Relaxed point defects in ScMgReN4 (Cmcm)

Each is one defect in a periodic cell, named by the atoms that it adds and removes. Nearby atoms may have rearranged, and its site needn't be the most stable one. Unless it was free, the lattice is the bulk crystal's, which may come from another functional.

Ga in place of one Mg atom (GaMg11N48Re12Sc12, charge -1), loosely relaxed in r2SCAN:
84
Lattice="8.8751 -4.5671 0 0 9.1342 6.6038 0 -9.1342 6.6038" pbc="T T T"
Mg 5.994 -3.081 1.649
N 1.517 -0.192 1.647
N 7.391 -4.768 1.655
Re 2.981 -1.329 1.65
N 4.433 -0.17 1.652
N 5.912 -6.934 3.104
N 2.972 -2.364 3.104
N 0.01 2.136 3.15
Sc 2.97 -4.563 3.307
Sc 0.012 -0.032 3.318
Sc 5.969 0.011 3.273
N 0.01 -2.227 3.494
N 5.924 -2.206 3.507
N 2.957 2.364 3.51
Mg 0.006 -6.045 4.945
N 4.431 0.18 4.943
Re 0.004 5.891 4.939
N 4.429 -8.956 4.967
N 7.428 -8.972 4.951
Re 2.963 -7.817 4.954
Mg 5.876 -6.052 4.954
N 1.455 -4.407 4.954
N 4.456 -4.387 4.961
N 7.363 -4.424 4.961
Re 0.005 -3.242 4.965
Re 5.922 -3.249 4.955
Mg 3.008 -1.484 4.951
N 1.522 0.146 4.967
N 7.428 0.161 4.951
Re 2.965 1.319 4.955
Mg 0.005 3.088 4.958
Mg 5.879 3.083 4.953
N 1.456 4.728 4.953
N 5.926 -11.339 6.394
N 2.949 -6.772 6.399
N 5.927 -2.206 6.4
N 2.972 2.361 6.403
N 0.007 6.912 6.403
N 0.001 -2.226 6.452
Sc 5.971 -9.122 6.628
Sc 2.906 -4.559 6.628
Sc 8.869 -4.581 6.613
Sc 5.925 0 6.596
Sc 2.967 4.57 6.596
Sc 0.009 9.105 6.592
N 8.867 -11.561 6.752
N 5.889 -6.918 6.802
N 2.995 -2.351 6.802
N 0.007 2.197 6.807
N 5.915 2.203 6.804
N 2.972 6.767 6.804
N 7.503 -9.189 8.253
Mg 2.925 -7.65 8.257
Re 0.003 -6.038 8.254
Re 5.906 -5.888 8.255
N 4.44 -4.744 8.253
N 7.35 -4.718 8.257
N 1.375 -4.617 8.256
Ga 0 -3.185 8.253
Mg 5.878 -3.084 8.253
Re 2.96 -1.32 8.255
N 1.508 -0.16 8.253
N 4.413 -0.164 8.256
N 7.428 -0.173 8.253
Mg 2.959 1.485 8.256
Re 0.005 3.235 8.255
Re 5.92 3.238 8.256
N 1.464 4.388 8.256
N 4.481 4.413 8.256
Mg 0.013 6.038 8.25
N 5.891 -6.918 9.708
N 2.991 -2.351 9.708
N 0.008 2.194 9.702
Sc 2.908 -4.557 9.882
Sc 8.871 -4.582 9.9
Sc 5.924 -0.001 9.915
N 0.003 -2.227 10.053
N 5.927 -2.207 10.106
N 2.968 2.361 10.11
N 4.454 -4.386 11.547
N 1.52 0.144 11.54
N 7.361 -4.425 11.551
Re 5.921 -3.25 11.553
Mg 3.001 -1.484 11.561

Ga in place of one Mg atom (GaMg11N48Re12Sc12, atomic moments summing to 0.9 μB), loosely relaxed in r2SCAN:
84
Lattice="8.8751 -4.5671 0 0 9.1342 6.6038 0 -9.1342 6.6038" pbc="T T T"
N 7.381 -4.756 1.649
Mg 5.928 -3.089 1.645
Re 2.963 -1.325 1.646
N 1.504 -0.183 1.643
N 4.422 -0.17 1.649
N 5.918 -6.929 3.098
N 2.958 -2.361 3.098
N 8.874 -2.391 3.129
Sc 2.96 -4.561 3.296
Sc 0.003 -0.006 3.309
Sc 5.93 0.015 3.28
N 0.002 -2.211 3.543
N 5.93 -2.198 3.495
N 2.938 2.372 3.497
Mg 8.874 -10.616 4.939
Mg 5.881 -6.041 4.946
N 4.452 -4.378 4.95
Re 5.92 -3.239 4.945
Mg 2.991 -1.474 4.945
N 4.421 0.19 4.938
N 7.429 0.171 4.94
Re 2.953 1.329 4.946
Re 8.873 1.32 4.906
N 1.441 4.736 4.943
N 7.429 -8.964 4.955
N 4.42 -8.947 4.963
Re 2.952 -7.807 4.953
N 1.444 -4.397 4.958
N 7.364 -4.408 4.958
Re -0.001 -3.247 4.992
Mg 8.87 -1.482 4.96
N 1.508 0.161 4.958
Mg 5.877 3.091 4.951
N 5.93 -11.332 6.399
N 2.933 -6.764 6.401
N 5.923 -2.196 6.39
N 2.96 2.371 6.392
N 0.002 6.92 6.357
N 8.872 -6.818 6.513
Sc 5.931 -9.116 6.616
Sc 8.87 -4.571 6.613
Sc 2.944 -4.549 6.616
Sc 5.912 0.008 6.6
Sc 2.957 4.574 6.599
N 8.864 -11.524 6.77
N 5.883 -6.91 6.798
N 8.873 -2.36 6.809
N 2.983 -2.341 6.798
N 5.918 2.208 6.8
N 2.959 6.773 6.8
N 7.476 -9.193 8.25
Re 5.905 -5.878 8.25
N 4.445 -4.728 8.249
N 7.352 -4.714 8.25
Mg 5.9 -3.07 8.249
Re 2.958 -1.309 8.25
N 7.42 -0.156 8.249
N 1.508 -0.148 8.247
N 4.465 4.405 8.25
Re 8.873 -10.54 8.251
Mg 2.971 -7.653 8.251
N 1.398 -4.627 8.252
Ga 0 -3.186 8.25
Re 8.873 -1.314 8.251
N 4.414 -0.154 8.251
Mg 2.954 1.497 8.25
Mg 8.874 1.505 8.252
Re 5.916 3.243 8.251
N 1.453 4.41 8.253
N 5.885 -6.911 9.701
N 2.979 -2.341 9.702
N -0.001 2.207 9.694
Sc 8.871 -4.573 9.886
Sc 2.942 -4.547 9.886
Sc 5.912 0.005 9.902
N 8.874 -6.817 9.988
N 5.922 -2.198 10.108
N 2.958 2.37 10.11
N 4.45 -4.377 11.548
N 7.363 -4.41 11.545
N 1.507 0.159 11.538
Re 5.92 -3.24 11.555
Mg 2.991 -1.474 11.556
Sc 0.001 -0.007 13.191

Ga in place of one Mg atom (GaMg23N96Re24Sc24, charge +1), loosely relaxed in r2SCAN:
168
Lattice="0 0 13.2076 11.8335 0 6.6038 -2.9584 13.7013 6.6038" pbc="T T T"
N 0.001 2.216 3.077
N 2.949 2.371 3.493
N 1.501 0.179 4.947
N 4.408 0.175 4.948
Re 2.956 1.33 4.945
N 1.441 4.72 4.939
Re 0.001 5.861 4.889
N -1.505 9.283 4.941
N 7.425 0.177 4.958
Mg 0 3.056 4.951
N -0.001 6.909 6.323
N 2.953 2.361 6.398
N 8.886 2.373 6.411
Sc 0 0.001 6.607
Sc 2.962 4.562 6.611
Sc 0 9.137 6.59
N 0.001 2.216 6.812
N 5.916 2.204 6.81
N 2.951 6.764 6.805
Mg 2.955 1.48 8.255
Mg 8.861 1.473 8.254
Re 5.914 3.243 8.255
Re 0 3.261 8.255
N 1.454 4.419 8.255
N 4.459 4.397 8.255
N 7.371 4.403 8.255
Mg 0.001 6.089 8.256
Mg 5.911 6.056 8.255
Re 2.951 7.801 8.255
N -1.49 8.941 8.254
N 1.489 8.945 8.255
N 4.404 8.955 8.255
Mg 2.948 10.61 8.255
Re -0.001 12.366 8.255
N -1.451 13.53 8.255
N -0.001 2.216 9.698
N 5.915 2.204 9.701
N 2.949 6.763 9.705
N 8.859 6.775 9.707
N -0.003 11.333 9.708
Sc -0.001 0.001 9.903
Sc 2.963 4.562 9.898
Sc 8.833 4.577 9.912
Sc 0 9.138 9.92
Sc 5.914 9.14 9.905
Sc 2.963 13.691 9.906
N 2.955 2.361 10.111
N 8.888 2.373 10.097
N 5.916 6.927 10.111
N 2.951 11.486 10.109
N 0.001 6.909 10.189
N 10.333 0.178 11.549
Re 8.879 1.33 11.548
N 10.393 4.72 11.543
N 1.501 0.179 11.563
N 4.409 0.175 11.561
N 7.425 0.177 11.552
Re 2.955 1.33 11.565
Mg 0 3.056 11.559
Mg 5.917 3.075 11.557
N 1.441 4.72 11.571
N 4.463 4.732 11.554
N 7.372 4.73 11.559
Re 0.001 5.86 11.622
Re 5.918 5.89 11.557
Mg 2.976 7.649 11.554
Mg 8.857 7.649 11.559
N -1.505 9.283 11.568
N 1.503 9.282 11.567
N 4.413 9.306 11.557
N 7.42 9.307 11.556
Re 2.953 10.451 11.559
Re 8.88 10.451 11.554
Mg -0.002 12.219 11.56
Mg 5.918 12.22 11.558
N 2.947 2.371 13.016
N 8.88 2.362 13.001
N 5.92 6.926 13.003
N 2.957 11.493 13.003
N 8.884 11.485 13.007
Sc 3.003 4.577 13.202
Sc 8.873 4.562 13.215
N -0.001 6.849 13.162
Sc 0 9.131 13.222
Sc 5.917 9.137 13.208
Sc 2.955 13.695 13.208
Sc 8.876 13.679 13.211
N 0.002 2.215 13.434
N 5.918 2.203 13.413
N 2.975 6.774 13.405
N 8.883 6.763 13.407
N -0.001 11.332 13.41
N 5.922 11.339 13.409
Mg 2.976 1.47 14.858
Mg 8.878 1.484 14.858
Re 5.92 3.241 14.859
Re 0.001 3.265 14.859
N 4.465 4.403 14.859
N 7.376 4.394 14.859
N 10.382 4.421 14.859
N 1.444 4.472 14.859
Ga 0.003 5.959 14.859
Mg 5.924 6.054 14.859
Re 2.96 7.809 14.859
Re 8.88 7.799 14.858
N -1.516 8.975 14.858
N 1.515 8.974 14.858
N 4.416 8.96 14.859
N 7.428 8.954 14.859
Mg 2.968 10.62 14.858
Mg 8.886 10.604 14.858
Re -0.001 12.371 14.859
Re 5.92 12.374 14.858
N -1.455 13.528 14.859
N 1.452 13.527 14.859
N 4.461 13.523 14.859
N 7.373 13.536 14.858
N 5.917 2.203 16.305
N 2.973 6.774 16.312
N 8.881 6.762 16.308
N -0.002 11.332 16.309
N 5.921 11.34 16.309
Sc 3.004 4.576 16.515
Sc 8.873 4.562 16.503
Sc 0 9.132 16.495
Sc 5.918 9.137 16.51
Sc 2.955 13.695 16.509
Sc 8.876 13.679 16.506
N 0.001 6.85 16.556
N 8.881 2.362 16.715
N 5.921 6.926 16.715
N 2.959 11.492 16.713
N 8.885 11.485 16.71
N 1.503 9.283 18.15
N 10.333 0.178 18.167
Re 8.879 1.33 18.169
Mg 5.917 3.075 18.161
N 4.462 4.732 18.164
N 7.372 4.731 18.158
N 10.393 4.72 18.175
Re 5.918 5.89 18.161
Mg 2.976 7.649 18.164
Mg 8.857 7.649 18.156
N 4.414 9.306 18.16
N 7.42 9.307 18.162
Re 2.953 10.451 18.158
Re 8.88 10.452 18.163
Mg -0.002 12.219 18.159
Mg 5.919 12.219 18.161
N 5.914 6.927 19.607
N 2.95 11.486 19.608
N 8.875 11.496 19.606
Sc 8.832 4.578 19.806
Sc 5.915 9.139 19.813
Sc 2.963 13.691 19.811
N 8.86 6.776 20.008
N -0.001 11.333 20.011
N 5.916 11.342 20.014
N 10.392 4.472 21.462
Re 8.873 7.81 21.462
N 7.417 8.962 21.463
Mg 8.865 10.622 21.462
Re 5.916 12.379 21.463
N 1.457 13.516 21.462
N 4.463 13.535 21.462
N 7.372 13.533 21.462
N 5.915 11.343 22.912
N 8.876 11.496 23.319

Ga in place of one Mg atom (GaMg11N48Re12Sc12, charge +1), loosely relaxed in HSE06:
84
Lattice="8.8751 -4.5671 0 0 9.1342 6.6038 0 -9.1342 6.6038" pbc="T T T"
Mg 5.903 -3.097 1.649
N 1.492 -0.192 1.649
N 7.382 -4.76 1.652
Re 2.95 -1.332 1.651
N 4.409 -0.186 1.653
N 5.926 -6.927 3.091
N 2.949 -2.358 3.091
N 8.873 -2.345 3.073
Sc 2.96 -4.566 3.292
Sc 8.874 -4.575 3.311
Sc 5.877 0.012 3.309
N 5.936 -2.201 3.503
N 2.935 2.367 3.508
N 0.001 -2.221 3.594
Mg 8.873 -10.635 4.95
Mg 5.895 -6.043 4.948
N 4.462 -4.372 4.942
Re 5.926 -3.233 4.944
N 7.433 0.174 4.935
Re 2.948 1.335 4.949
N 1.439 4.738 4.941
Re 0 5.87 4.891
N 7.433 -8.96 4.966
N 4.41 -8.942 4.959
Re 2.947 -7.801 4.957
N 1.44 -4.396 4.968
N 7.375 -4.388 4.958
Re 0 -3.265 5.016
Mg 2.976 -1.476 4.953
Mg 8.871 -1.501 4.959
N 1.498 0.181 4.957
N 4.41 0.195 4.951
Mg 5.897 3.09 4.957
N 0 6.912 6.312
N 5.939 -11.335 6.398
N 2.933 -6.769 6.396
N 5.924 -2.204 6.379
N 2.954 2.362 6.385
Sc 5.877 -9.121 6.598
Sc 2.999 -4.552 6.597
N -0.001 -2.287 6.551
Sc 0 -0.004 6.622
Sc 5.91 0.002 6.613
Sc 2.96 4.567 6.613
N 8.873 -11.481 6.835
N 5.895 -6.913 6.813
N 8.873 -2.357 6.824
N 2.976 -2.348 6.814
N 5.927 2.207 6.815
N 2.95 6.775 6.816
Re 8.873 -10.446 8.255
N 7.438 -9.239 8.253
Mg 2.971 -7.658 8.254
Re 5.912 -5.887 8.254
N 1.436 -4.674 8.256
N 4.455 -4.739 8.253
N 7.358 -4.734 8.255
Ga 0.003 -3.179 8.254
Mg 5.919 -3.072 8.252
Re 2.963 -1.319 8.254
Re 8.874 -1.318 8.256
N 1.515 -0.168 8.252
N 4.42 -0.174 8.256
N 7.421 -0.168 8.254
Mg 2.96 1.49 8.254
Mg 8.871 1.512 8.255
Re 5.921 3.234 8.255
N 1.451 4.401 8.256
N 4.464 4.379 8.253
N 5.896 -6.913 9.695
N 8.873 -2.357 9.689
N 2.973 -2.346 9.696
Sc 3 -4.551 9.912
Sc -0.001 -0.003 9.887
Sc 5.909 0.002 9.897
N 0 -2.287 9.958
N 5.924 -2.206 10.126
N 2.955 2.363 10.124
N 1.497 0.18 11.548
N 4.462 -4.372 11.564
N 7.375 -4.389 11.553
Re 5.926 -3.234 11.563
Mg 2.973 -1.476 11.559
Sc 8.872 -4.576 13.199

Ga in place of one Mg atom (GaMg11N48Re12Sc12, atomic moments summing to 0.9 μB), relaxed in HSE06:
84
Lattice="8.8751 -4.5671 0 0 9.1342 6.6038 0 -9.1342 6.6038" pbc="T T T"
Mg 5.94 -3.095 1.648
N 1.503 -0.205 1.648
N 7.386 -4.778 1.653
Re 2.965 -1.333 1.651
N 4.422 -0.187 1.653
N 5.919 -6.926 3.093
N 2.957 -2.361 3.092
N 8.871 -2.401 3.131
Sc 2.966 -4.565 3.301
Sc 0.005 -0.01 3.315
Sc 5.939 0.014 3.277
N 5.928 -2.208 3.509
N 2.94 2.361 3.51
N 0.002 -2.224 3.572
Mg 8.874 -10.626 4.945
Re 5.919 -3.24 4.95
Mg 2.999 -1.476 4.95
N 4.424 0.2 4.943
N 7.432 0.18 4.942
Re 2.955 1.327 4.949
N 1.439 4.743 4.947
Re -0.001 5.882 4.9
N 7.433 -8.955 4.959
N 4.423 -8.936 4.967
Re 2.955 -7.807 4.957
Mg 5.874 -6.043 4.952
N 1.441 -4.39 4.962
N 4.45 -4.367 4.954
N 7.363 -4.401 4.962
Re 0 -3.253 5.006
Mg 8.872 -1.492 4.964
N 1.51 0.168 4.962
Mg 5.872 3.091 4.954
N 0.003 6.91 6.334
N 5.928 -11.342 6.392
N 2.935 -6.773 6.395
N 5.923 -2.202 6.382
N 2.962 2.363 6.384
N 8.873 -6.834 6.521
Sc 5.94 -9.118 6.628
Sc 2.932 -4.551 6.628
Sc 8.869 -4.58 6.619
Sc 5.911 0.005 6.605
Sc 2.963 4.569 6.604
N 8.867 -11.536 6.778
N 5.884 -6.906 6.815
N 2.985 -2.336 6.814
N 0 2.209 6.825
N 5.92 2.209 6.813
N 2.958 6.772 6.816
Re 8.872 -10.563 8.255
N 7.475 -9.193 8.254
Ga 8.873 -7.783 8.254
Mg 2.967 -7.661 8.254
Re 5.902 -5.878 8.254
N 4.44 -4.738 8.253
N 7.351 -4.726 8.256
N 1.394 -4.626 8.255
Mg 5.893 -3.072 8.252
Re 2.961 -1.31 8.254
N 1.509 -0.161 8.252
N 4.418 -0.165 8.256
N 7.422 -0.168 8.253
Mg 2.955 1.495 8.254
Re -0.001 3.249 8.256
Re 5.919 3.234 8.255
N 1.457 4.394 8.257
N 4.47 4.389 8.253
Mg 0.003 6.071 8.254
N 5.884 -6.905 9.695
N 2.98 -2.335 9.697
N 0 2.21 9.687
Sc 8.87 -4.58 9.89
Sc 2.931 -4.549 9.881
Sc 5.911 0.004 9.905
N 8.874 -6.834 9.987
N 5.923 -2.203 10.122
N 2.963 2.362 10.124
N 7.362 -4.401 11.55
N 1.51 0.168 11.542
N 4.448 -4.366 11.551
Re 5.918 -3.24 11.557
Mg 2.997 -1.476 11.562
Sc 0.003 -0.01 13.193

Ga in place of one Mg atom (GaMg11N48Re12Sc12, charge -1), loosely relaxed in HSE06:
84
Lattice="8.8751 -4.5671 0 0 9.1342 6.6038 0 -9.1342 6.6038" pbc="T T T"
Mg 6.032 -3.075 1.648
N 1.514 -0.223 1.649
N 7.399 -4.798 1.655
Re 2.985 -1.334 1.652
N 4.429 -0.178 1.654
N 5.914 -6.926 3.095
N 2.971 -2.362 3.095
N 0.005 2.111 3.16
Sc 2.977 -4.562 3.307
Sc 0.015 -0.026 3.319
Sc 5.985 0.013 3.256
N 0.01 -2.233 3.527
N 5.918 -2.213 3.522
N 2.958 2.355 3.522
N 4.438 0.197 4.943
Re 0.004 5.887 4.93
N 7.433 -8.956 4.951
N 4.437 -8.939 4.967
Re 2.968 -7.814 4.951
Mg 0.004 -6.058 4.953
Mg 5.868 -6.047 4.956
N 1.45 -4.393 4.951
N 4.447 -4.37 4.964
N 7.359 -4.413 4.964
Re 0.006 -3.247 4.974
Re 5.917 -3.246 4.958
Mg 3.016 -1.48 4.951
N 1.526 0.156 4.968
N 7.433 0.177 4.951
Re 2.968 1.321 4.956
Mg 0.003 3.076 4.954
Mg 5.868 3.087 4.952
N 1.449 4.741 4.957
N 5.918 -11.346 6.379
N 2.953 -6.779 6.384
N 0.003 -2.236 6.45
N 5.925 -2.204 6.391
N 2.972 2.361 6.392
N 0.01 6.902 6.377
Sc 5.987 -9.12 6.648
Sc 2.885 -4.558 6.648
Sc 8.869 -4.581 6.612
Sc 5.921 0.003 6.596
Sc 2.974 4.572 6.598
N 8.87 -11.589 6.747
N 5.887 -6.908 6.813
N 2.994 -2.339 6.814
N 0.008 2.205 6.821
N 5.915 2.208 6.813
N 2.972 6.771 6.815
N 7.51 -9.175 8.254
Ga 8.873 -7.792 8.253
Mg 2.899 -7.648 8.255
Re 0 -6.091 8.255
Re 5.9 -5.885 8.255
N 4.435 -4.75 8.253
N 7.352 -4.731 8.255
N 1.363 -4.607 8.254
Mg 5.876 -3.083 8.252
Re 2.963 -1.315 8.255
N 1.507 -0.167 8.252
N 4.418 -0.169 8.257
N 7.43 -0.178 8.251
Mg 2.958 1.488 8.254
Re 0.007 3.24 8.255
Re 5.921 3.237 8.255
N 1.468 4.379 8.258
N 4.489 4.408 8.254
Mg 0.018 6.048 8.254
N 5.887 -6.908 9.698
N 2.989 -2.337 9.699
N 0.008 2.206 9.69
Sc 2.883 -4.556 9.862
Sc 8.87 -4.582 9.898
Sc 5.922 0.002 9.913
N 0.004 -2.238 10.056
N 5.926 -2.206 10.112
N 2.972 2.36 10.117
N 4.444 -4.369 11.542
N 7.357 -4.413 11.548
Re 5.915 -3.246 11.548
N 1.525 0.156 11.538
Mg 3.011 -1.48 11.563
Sc 0.013 -0.026 13.192
